Relaxed structures from a DFT study of interstitial B at the 1/2⟨110⟩ 60° dislocation in Rh (Fm-3m)

They can include metastable forms and reference structures, such as a clean host or a free molecule. Learned potentials proposed many of the starting structures, and made any amorphous part.

The defect in the dipole's cell (BRh630), relaxed in PBEsol with the first 411 atoms held:
631
Lattice="40.6923 0 -0.6684 1.2043 26.2167 0.6924 0 0 8.0214" pbc="T T T"
Rh 39.639 9.877 -0.299
Rh 38.204 7.618 -0.202
Rh 35.098 9.699 -0.171
Rh 36.579 11.949 -0.233
Rh 33.527 14.043 -0.163
Rh 33.828 0.95 -0.06
Rh 35.337 3.162 -0.056
Rh 32.133 5.243 -0.098
Rh 36.815 5.379 -0.078
Rh 29.011 7.377 -0.102
Rh 33.62 7.463 -0.122
Rh 25.966 9.565 -0.075
Rh 30.534 9.587 -0.102
Rh 21.406 9.667 -0.066
Rh 27.502 11.751 -0.056
Rh 32.038 11.811 -0.119
Rh 29.014 13.962 -0.051
Rh 38.6 1.124 0.007
Rh 40.088 3.338 0.003
Rh 22.964 11.813 -0.026
Rh 2.021 7.829 0.24
Rh 0.868 5.543 0.703
Rh 35.343 20.712 0.672
Rh 36.815 22.917 0.705
Rh 38.303 25.131 0.701
Rh 2.701 1.299 0.774
Rh 40.088 20.876 0.786
Rh 41.566 23.092 0.764
Rh 7.524 1.367 0.937
Rh 4.237 3.482 0.891
Rh 40.325 14.306 0.942
Rh 38.699 18.637 0.91
Rh 9.119 3.534 1.036
Rh 40.47 7.722 1.049
Rh 38.845 12.043 1.031
Rh 37.264 16.377 1.008
Rh 5.761 5.64 1.101
Rh 37.373 9.78 1.11
Rh 35.793 14.118 1.095
Rh 34.191 18.426 1.138
Rh 29.797 5.202 1.227
Rh 34.471 5.305 1.249
Rh 10.679 5.668 1.161
Rh 26.704 7.371 1.234
Rh 31.317 7.41 1.23
Rh 35.918 7.533 1.186
Rh 17.535 7.624 1.223
Rh 13.092 7.872 1.235
Rh 32.817 9.634 1.207
Rh 34.31 11.87 1.167
Rh 31.266 13.992 1.238
Rh 32.747 16.215 1.195
Rh 36.211 1.033 1.312
Rh 32.972 3.09 1.255
Rh 37.709 3.246 1.306
Rh 39.172 5.462 1.281
Rh 8.712 7.89 1.279
Rh 23.683 9.601 1.267
Rh 28.251 9.561 1.252
Rh 19.139 9.757 1.275
Rh 14.644 9.988 1.295
Rh 10.167 10.113 1.344
Rh 25.233 11.763 1.299
Rh 29.769 11.771 1.255
Rh 20.701 11.896 1.32
Rh 16.198 12.118 1.341
Rh 4.257 7.856 1.431
Rh 5.706 10.07 1.444
Rh 7.198 12.293 1.428
Rh 11.697 12.292 1.371
Rh 17.765 14.255 1.383
Rh 13.247 14.443 1.402
Rh 8.709 14.504 1.432
Rh 14.805 16.59 1.442
Rh 2.382 25.305 1.436
Rh 2.685 12.212 1.54
Rh 4.172 14.444 1.496
Rh 1.112 16.556 1.548
Rh 5.676 16.668 1.478
Rh 10.244 16.691 1.451
Rh 2.59 18.792 1.498
Rh 7.199 18.879 1.478
Rh 11.812 18.861 1.483
Rh 4.077 21.012 1.474
Rh 8.749 21.069 1.501
Rh 5.6 23.218 1.488
Rh 7.151 25.407 1.544
Rh 1.209 9.975 1.613
Rh 10.326 23.24 1.551
Rh 11.919 25.398 1.622
Rh 34.413 22.821 1.972
Rh 35.906 25.035 1.999
Rh 0.304 1.219 2.051
Rh 1.797 3.434 2.077
Rh 37.731 20.793 2.1
Rh 39.194 23.009 2.075
Rh 40.692 25.222 2.07
Rh 5.11 1.342 2.204
Rh 40.986 18.722 2.196
Rh 9.931 1.367 2.315
Rh 6.673 3.512 2.323
Rh 3.327 5.594 2.303
Rh 41.111 12.137 2.288
Rh 39.531 16.474 2.272
Rh 36.434 18.532 2.334
Rh 11.568 3.517 2.406
Rh 39.639 9.877 2.374
Rh 36.579 11.949 2.441
Rh 38.059 14.212 2.351
Rh 35.003 16.28 2.438
Rh 13.223 5.612 2.504
Rh 8.193 5.663 2.482
Rh 38.204 7.618 2.472
Rh 35.098 9.699 2.502
Rh 33.527 14.043 2.511
Rh 33.828 0.95 2.613
Rh 35.337 3.162 2.617
Rh 32.133 5.243 2.576
Rh 36.815 5.379 2.596
Rh 29.011 7.377 2.572
Rh 33.62 7.463 2.552
Rh 15.296 7.746 2.563
Rh 10.905 7.923 2.589
Rh 25.966 9.565 2.599
Rh 30.534 9.587 2.572
Rh 21.406 9.667 2.608
Rh 16.886 9.868 2.619
Rh 22.964 11.813 2.648
Rh 27.502 11.751 2.618
Rh 32.038 11.811 2.554
Rh 29.014 13.962 2.622
Rh 38.6 1.124 2.681
Rh 40.088 3.338 2.677
Rh 6.492 7.859 2.666
Rh 7.936 10.096 2.723
Rh 12.404 10.082 2.652
Rh 18.446 12.002 2.666
Rh 13.949 12.223 2.691
Rh 9.446 12.31 2.731
Rh 15.511 14.36 2.73
Rh 4.946 12.263 2.812
Rh 6.442 14.485 2.795
Rh 10.978 14.492 2.751
Rh 3.393 16.621 2.843
Rh 7.96 16.694 2.798
Rh 12.528 16.655 2.783
Rh 4.893 18.845 2.82
Rh 9.506 18.885 2.816
Rh 1.739 20.95 2.801
Rh 6.413 21.054 2.822
Rh 3.238 23.165 2.794
Rh 4.764 25.371 2.82
Rh 2.021 7.829 2.913
Rh 3.464 10.04 2.855
Rh 1.901 14.385 2.884
Rh 11.086 21.055 2.852
Rh 7.963 23.243 2.859
Rh 9.538 25.418 2.928
Rh 35.343 20.712 3.346
Rh 2.701 1.299 3.447
Rh 0.868 5.543 3.376
Rh 36.815 22.917 3.379
Rh 41.566 23.092 3.438
Rh 38.303 25.131 3.375
Rh 40.088 20.876 3.459
Rh 7.524 1.367 3.611
Rh 4.237 3.482 3.565
Rh 40.325 14.306 3.616
Rh 38.699 18.637 3.584
Rh 9.119 3.534 3.71
Rh 40.47 7.722 3.722
Rh 38.845 12.043 3.705
Rh 37.264 16.377 3.682
Rh 5.761 5.64 3.775
Rh 10.679 5.668 3.835
Rh 37.373 9.78 3.784
Rh 34.31 11.87 3.84
Rh 35.793 14.118 3.769
Rh 34.191 18.426 3.811
Rh 32.972 3.09 3.929
Rh 29.797 5.202 3.901
Rh 34.471 5.305 3.923
Rh 26.704 7.371 3.908
Rh 31.317 7.41 3.904
Rh 35.918 7.533 3.86
Rh 17.535 7.624 3.897
Rh 13.092 7.872 3.909
Rh 23.683 9.601 3.941
Rh 28.251 9.561 3.926
Rh 32.817 9.634 3.881
Rh 19.139 9.757 3.949
Rh 29.769 11.771 3.929
Rh 31.266 13.992 3.912
Rh 32.747 16.215 3.869
Rh 36.211 1.033 3.985
Rh 37.709 3.246 3.98
Rh 39.172 5.462 3.955
Rh 8.712 7.89 3.953
Rh 14.644 9.988 3.969
Rh 10.167 10.113 4.018
Rh 25.233 11.763 3.972
Rh 20.7 11.896 3.994
Rh 16.198 12.118 4.015
Rh 11.697 12.292 4.044
Rh 4.257 7.856 4.105
Rh 5.706 10.07 4.117
Rh 7.198 12.293 4.102
Rh 17.765 14.255 4.057
Rh 13.247 14.443 4.076
Rh 8.709 14.504 4.106
Rh 14.805 16.59 4.116
Rh 10.244 16.691 4.125
Rh 4.077 21.012 4.148
Rh 2.382 25.305 4.11
Rh 2.685 12.212 4.213
Rh 4.172 14.444 4.17
Rh 1.112 16.556 4.222
Rh 5.676 16.668 4.152
Rh 2.59 18.792 4.172
Rh 7.199 18.879 4.152
Rh 11.812 18.861 4.156
Rh 8.749 21.069 4.175
Rh 5.6 23.218 4.161
Rh 10.326 23.24 4.225
Rh 7.151 25.407 4.217
Rh 1.209 9.975 4.286
Rh 11.919 25.398 4.295
Rh 34.413 22.821 4.646
Rh 0.304 1.219 4.725
Rh 39.194 23.009 4.749
Rh 35.906 25.035 4.672
Rh 40.692 25.222 4.744
Rh 1.797 3.434 4.751
Rh 37.731 20.793 4.774
Rh 5.11 1.342 4.877
Rh 39.531 16.474 4.946
Rh 40.986 18.722 4.87
Rh 9.931 1.367 4.989
Rh 6.672 3.512 4.996
Rh 3.327 5.594 4.977
Rh 39.639 9.877 5.048
Rh 41.111 12.137 4.962
Rh 38.059 14.212 5.025
Rh 36.434 18.532 5.008
Rh 11.568 3.517 5.079
Rh 38.204 7.618 5.146
Rh 36.579 11.949 5.114
Rh 35.003 16.28 5.112
Rh 32.133 5.243 5.25
Rh 13.223 5.612 5.177
Rh 8.193 5.663 5.156
Rh 29.011 7.377 5.246
Rh 33.62 7.463 5.226
Rh 15.296 7.746 5.237
Rh 30.534 9.587 5.246
Rh 35.098 9.699 5.176
Rh 32.038 11.811 5.228
Rh 33.527 14.043 5.185
Rh 33.828 0.95 5.287
Rh 35.337 3.162 5.291
Rh 40.088 3.338 5.35
Rh 36.815 5.379 5.27
Rh 6.492 7.859 5.34
Rh 10.905 7.923 5.263
Rh 25.966 9.565 5.272
Rh 21.406 9.667 5.282
Rh 16.886 9.868 5.293
Rh 12.404 10.082 5.325
Rh 22.964 11.813 5.321
Rh 27.502 11.751 5.292
Rh 18.446 12.002 5.34
Rh 29.014 13.962 5.296
Rh 38.6 1.124 5.354
Rh 7.936 10.096 5.397
Rh 13.949 12.223 5.365
Rh 9.446 12.31 5.404
Rh 15.511 14.36 5.403
Rh 10.978 14.492 5.425
Rh 3.464 10.04 5.529
Rh 4.946 12.263 5.486
Rh 6.442 14.485 5.469
Rh 3.393 16.621 5.517
Rh 7.96 16.694 5.472
Rh 12.528 16.655 5.456
Rh 4.893 18.845 5.494
Rh 9.506 18.885 5.49
Rh 1.739 20.95 5.475
Rh 6.413 21.054 5.496
Rh 11.086 21.055 5.526
Rh 3.238 23.165 5.468
Rh 7.963 23.243 5.533
Rh 4.764 25.371 5.494
Rh 2.021 7.829 5.587
Rh 1.901 14.385 5.557
Rh 9.538 25.418 5.602
Rh 0.868 5.543 6.05
Rh 35.343 20.712 6.02
Rh 38.303 25.131 6.049
Rh 2.701 1.299 6.121
Rh 40.088 20.876 6.133
Rh 36.815 22.917 6.052
Rh 41.566 23.092 6.112
Rh 4.237 3.482 6.239
Rh 7.524 1.367 6.284
Rh 40.325 14.306 6.29
Rh 38.699 18.637 6.258
Rh 9.119 3.534 6.383
Rh 5.761 5.64 6.449
Rh 40.47 7.722 6.396
Rh 38.845 12.043 6.378
Rh 35.793 14.118 6.442
Rh 37.264 16.377 6.356
Rh 10.679 5.668 6.509
Rh 35.918 7.533 6.533
Rh 37.373 9.78 6.457
Rh 34.31 11.87 6.514
Rh 32.747 16.215 6.543
Rh 34.191 18.426 6.485
Rh 32.972 3.09 6.603
Rh 29.797 5.202 6.575
Rh 34.471 5.305 6.596
Rh 39.172 5.462 6.629
Rh 26.704 7.371 6.581
Rh 31.317 7.41 6.577
Rh 17.535 7.624 6.571
Rh 8.712 7.89 6.627
Rh 13.092 7.872 6.583
Rh 23.683 9.601 6.614
Rh 28.251 9.561 6.599
Rh 32.817 9.634 6.554
Rh 19.139 9.757 6.622
Rh 14.644 9.988 6.643
Rh 25.233 11.763 6.646
Rh 29.769 11.771 6.602
Rh 31.266 13.992 6.585
Rh 36.211 1.033 6.659
Rh 37.709 3.246 6.654
Rh 10.167 10.113 6.691
Rh 20.701 11.896 6.667
Rh 16.198 12.118 6.689
Rh 11.697 12.292 6.718
Rh 17.765 14.255 6.731
Rh 4.257 7.856 6.778
Rh 5.706 10.071 6.791
Rh 7.198 12.293 6.775
Rh 4.172 14.444 6.843
Rh 13.247 14.443 6.75
Rh 8.709 14.504 6.78
Rh 14.805 16.59 6.79
Rh 5.676 16.668 6.826
Rh 10.244 16.691 6.799
Rh 2.59 18.792 6.846
Rh 7.199 18.879 6.826
Rh 11.812 18.861 6.83
Rh 4.077 21.012 6.821
Rh 8.749 21.069 6.848
Rh 5.6 23.218 6.835
Rh 2.382 25.305 6.784
Rh 2.685 12.212 6.887
Rh 1.112 16.556 6.895
Rh 10.326 23.24 6.898
Rh 7.151 25.407 6.891
Rh 1.209 9.975 6.96
Rh 11.919 25.398 6.969
Rh 34.413 22.821 7.319
Rh 35.906 25.035 7.346
Rh 0.304 1.219 7.398
Rh 1.797 3.434 7.424
Rh 37.731 20.793 7.447
Rh 39.194 23.009 7.422
Rh 40.692 25.222 7.417
Rh 40.986 18.722 7.544
Rh 5.11 1.342 7.551
Rh 41.111 12.137 7.635
Rh 39.531 16.474 7.62
Rh 9.931 1.367 7.662
Rh 6.672 3.512 7.67
Rh 3.327 5.594 7.651
Rh 38.059 14.212 7.698
Rh 36.434 18.532 7.681
Rh 11.568 3.517 7.753
Rh 8.193 5.663 7.829
Rh 35.003 16.28 7.785
Rh 13.223 5.612 7.851
Rh 15.296 7.746 7.911
Rh 10.905 7.924 7.936
Rh 6.492 7.859 8.014
Rh 16.886 9.868 7.967
Rh 12.404 10.082 7.999
Rh 18.446 12.002 8.014
Rh 13.949 12.223 8.038
Rh 7.936 10.096 8.07
Rh 9.446 12.31 8.078
Rh 15.511 14.36 8.078
Rh 6.442 14.485 8.143
Rh 10.978 14.492 8.1
Rh 7.96 16.694 8.146
Rh 12.528 16.655 8.131
Rh 1.739 20.95 8.149
Rh 3.238 23.165 8.142
Rh 3.464 10.04 8.202
Rh 4.946 12.263 8.16
Rh 1.901 14.385 8.232
Rh 3.393 16.621 8.191
Rh 4.893 18.845 8.168
Rh 9.506 18.885 8.164
Rh 6.413 21.054 8.171
Rh 11.086 21.055 8.2
Rh 7.963 23.243 8.207
Rh 4.764 25.371 8.168
Rh 9.538 25.418 8.276
Rh 19.52 1.013 -0.273
Rh 24.317 0.874 -0.244
Rh 29.072 0.855 -0.164
Rh 25.893 3.023 -0.171
Rh 21.156 3.118 -0.207
Rh 30.614 3.041 -0.111
Rh 22.783 5.244 -0.149
Rh 27.464 5.191 -0.124
Rh 24.398 7.396 -0.106
Rh 19.805 7.526 -0.113
Rh 24.514 13.961 0.006
Rh 26.041 16.141 0.031
Rh 23.106 18.366 0.141
Rh 27.492 18.37 0.097
Rh 25.604 20.568 0.23
Rh 30.468 20.613 0.283
Rh 22.135 22.734 0.382
Rh 27.143 22.728 0.351
Rh 28.718 24.897 0.447
Rh 23.955 24.989 0.449
Rh 31.988 22.775 0.492
Rh 33.518 24.958 0.603
Rh 17.123 1.12 1.044
Rh 12.329 1.322 1.006
Rh 26.689 0.846 1.129
Rh 21.907 0.924 1.074
Rh 23.527 3.052 1.146
Rh 18.777 3.208 1.117
Rh 13.989 3.428 1.091
Rh 31.453 0.888 1.23
Rh 28.252 3.017 1.193
Rh 25.125 5.203 1.199
Rh 20.434 5.315 1.179
Rh 15.681 5.508 1.171
Rh 22.096 7.448 1.227
Rh 26.765 13.946 1.319
Rh 28.272 16.16 1.326
Rh 22.261 14.027 1.359
Rh 23.804 16.163 1.397
Rh 19.321 16.383 1.43
Rh 29.717 18.393 1.382
Rh 25.292 18.325 1.464
Rh 20.906 18.499 1.488
Rh 16.4 18.729 1.489
Rh 23.052 20.614 1.547
Rh 18.124 20.846 1.542
Rh 13.422 21.011 1.527
Rh 28.054 20.59 1.575
Rh 19.782 22.941 1.616
Rh 15.044 23.14 1.588
Rh 24.688 22.719 1.658
Rh 29.568 22.748 1.734
Rh 26.317 24.889 1.741
Rh 21.46 25.033 1.712
Rh 16.676 25.249 1.662
Rh 32.893 20.659 1.757
Rh 31.12 24.918 1.851
Rh 24.3 0.859 2.434
Rh 19.518 1.014 2.395
Rh 14.727 1.228 2.364
Rh 16.39 3.315 2.443
Rh 29.072 0.854 2.509
Rh 25.888 3.019 2.502
Rh 21.158 3.119 2.465
Rh 22.783 5.245 2.525
Rh 27.462 5.188 2.55
Rh 18.071 5.406 2.511
Rh 30.614 3.041 2.563
Rh 24.398 7.396 2.567
Rh 19.806 7.526 2.561
Rh 30.504 16.183 2.606
Rh 31.954 18.395 2.617
Rh 24.514 13.96 2.68
Rh 20.012 14.134 2.709
Rh 26.042 16.139 2.705
Rh 21.563 16.257 2.754
Rh 17.069 16.498 2.775
Rh 23.106 18.365 2.815
Rh 27.492 18.369 2.771
Rh 18.67 18.628 2.826
Rh 14.111 18.808 2.824
Rh 25.588 20.576 2.892
Rh 20.534 20.742 2.875
Rh 15.768 20.941 2.871
Rh 17.415 23.048 2.938
Rh 12.683 23.206 2.909
Rh 30.469 20.614 2.957
Rh 27.135 22.723 3.017
Rh 22.241 22.826 2.967
Rh 23.884 24.919 3.043
Rh 19.065 25.14 3.014
Rh 14.293 25.34 2.981
Rh 28.714 24.896 3.117
Rh 31.993 22.775 3.165
Rh 33.52 24.959 3.277
Rh 21.901 0.928 3.748
Rh 17.123 1.119 3.717
Rh 12.329 1.322 3.68
Rh 26.691 0.846 3.798
Rh 23.527 3.053 3.817
Rh 18.777 3.209 3.79
Rh 13.989 3.428 3.765
Rh 15.681 5.508 3.845
Rh 31.454 0.888 3.904
Rh 28.253 3.017 3.866
Rh 25.125 5.204 3.873
Rh 20.434 5.315 3.854
Rh 22.096 7.448 3.901
Rh 26.765 13.946 3.993
Rh 22.261 14.028 4.033
Rh 28.272 16.16 4
Rh 23.804 16.165 4.072
Rh 19.321 16.384 4.104
Rh 25.294 18.328 4.134
Rh 29.717 18.394 4.056
Rh 20.906 18.501 4.158
Rh 16.4 18.729 4.163
Rh 23.027 20.62 4.218
Rh 28.052 20.59 4.245
Rh 18.126 20.846 4.209
Rh 13.422 21.011 4.2
Rh 24.687 22.715 4.301
Rh 19.794 22.938 4.283
Rh 15.044 23.14 4.261
Rh 16.677 25.248 4.334
Rh 32.894 20.659 4.431
Rh 29.57 22.747 4.406
Rh 26.328 24.886 4.409
Rh 21.464 25.031 4.352
Rh 31.12 24.918 4.524
Rh 14.728 1.228 5.038
Rh 24.319 0.876 5.114
Rh 19.521 1.014 5.062
Rh 21.155 3.119 5.138
Rh 16.389 3.315 5.117
Rh 29.074 0.855 5.182
Rh 25.893 3.024 5.174
Rh 30.615 3.041 5.236
Rh 22.783 5.245 5.199
Rh 27.464 5.191 5.223
Rh 18.072 5.404 5.185
Rh 24.398 7.396 5.241
Rh 19.806 7.525 5.235
Rh 30.504 16.183 5.28
Rh 31.954 18.395 5.291
Rh 24.514 13.961 5.353
Rh 20.012 14.135 5.382
Rh 26.042 16.141 5.379
Rh 21.563 16.26 5.428
Rh 17.068 16.495 5.448
Rh 27.492 18.369 5.445
Rh 23.108 18.367 5.486
Rh 18.668 18.625 5.499
Rh 14.111 18.807 5.497
Rh 15.767 20.94 5.544
Rh 25.595 20.576 5.556
Rh 30.469 20.612 5.631
Rh 20.495 20.722 5.553
Rh 22.155 22.741 5.553
Rh 17.412 23.047 5.608
Rh 12.683 23.206 5.583
Rh 23.972 24.992 5.635
Rh 27.154 22.727 5.683
Rh 19.062 25.136 5.681
Rh 14.295 25.339 5.654
Rh 31.989 22.774 5.839
Rh 28.722 24.897 5.789
Rh 33.518 24.958 5.95
Rh 21.913 0.934 6.422
Rh 17.123 1.119 6.391
Rh 12.328 1.322 6.354
Rh 13.989 3.428 6.439
Rh 26.697 0.851 6.474
Rh 28.255 3.02 6.54
Rh 23.528 3.056 6.492
Rh 18.776 3.208 6.465
Rh 25.125 5.204 6.546
Rh 20.435 5.313 6.527
Rh 15.681 5.509 6.519
Rh 31.453 0.888 6.578
Rh 22.096 7.448 6.575
Rh 26.765 13.946 6.667
Rh 22.261 14.028 6.706
Rh 23.804 16.165 6.745
Rh 28.272 16.161 6.674
Rh 29.717 18.393 6.73
Rh 19.32 16.383 6.778
Rh 25.294 18.331 6.809
Rh 20.906 18.496 6.833
Rh 16.398 18.727 6.836
Rh 23.044 20.616 6.893
Rh 28.056 20.59 6.921
Rh 18.114 20.842 6.886
Rh 13.423 21.011 6.874
Rh 15.046 23.14 6.935
Rh 24.81 22.682 6.987
Rh 19.764 22.923 6.958
B 23.078 23.832 7.016
Rh 21.383 25.065 7.046
Rh 16.676 25.249 7.008
Rh 32.893 20.659 7.105
Rh 29.571 22.747 7.082
Rh 26.351 24.908 7.088
Rh 31.119 24.918 7.198
Rh 14.728 1.229 7.712
Rh 16.389 3.315 7.79
Rh 18.072 5.404 7.859
Rh 30.504 16.183 7.953
Rh 31.954 18.395 7.965
Rh 20.012 14.134 8.056
Rh 21.563 16.258 8.102
Rh 17.068 16.495 8.122
Rh 18.668 18.626 8.175
Rh 14.111 18.807 8.171
Rh 20.493 20.718 8.217
Rh 15.765 20.94 8.219
Rh 17.41 23.047 8.287
Rh 12.684 23.206 8.256
Rh 14.296 25.34 8.328
Rh 19.058 25.138 8.368
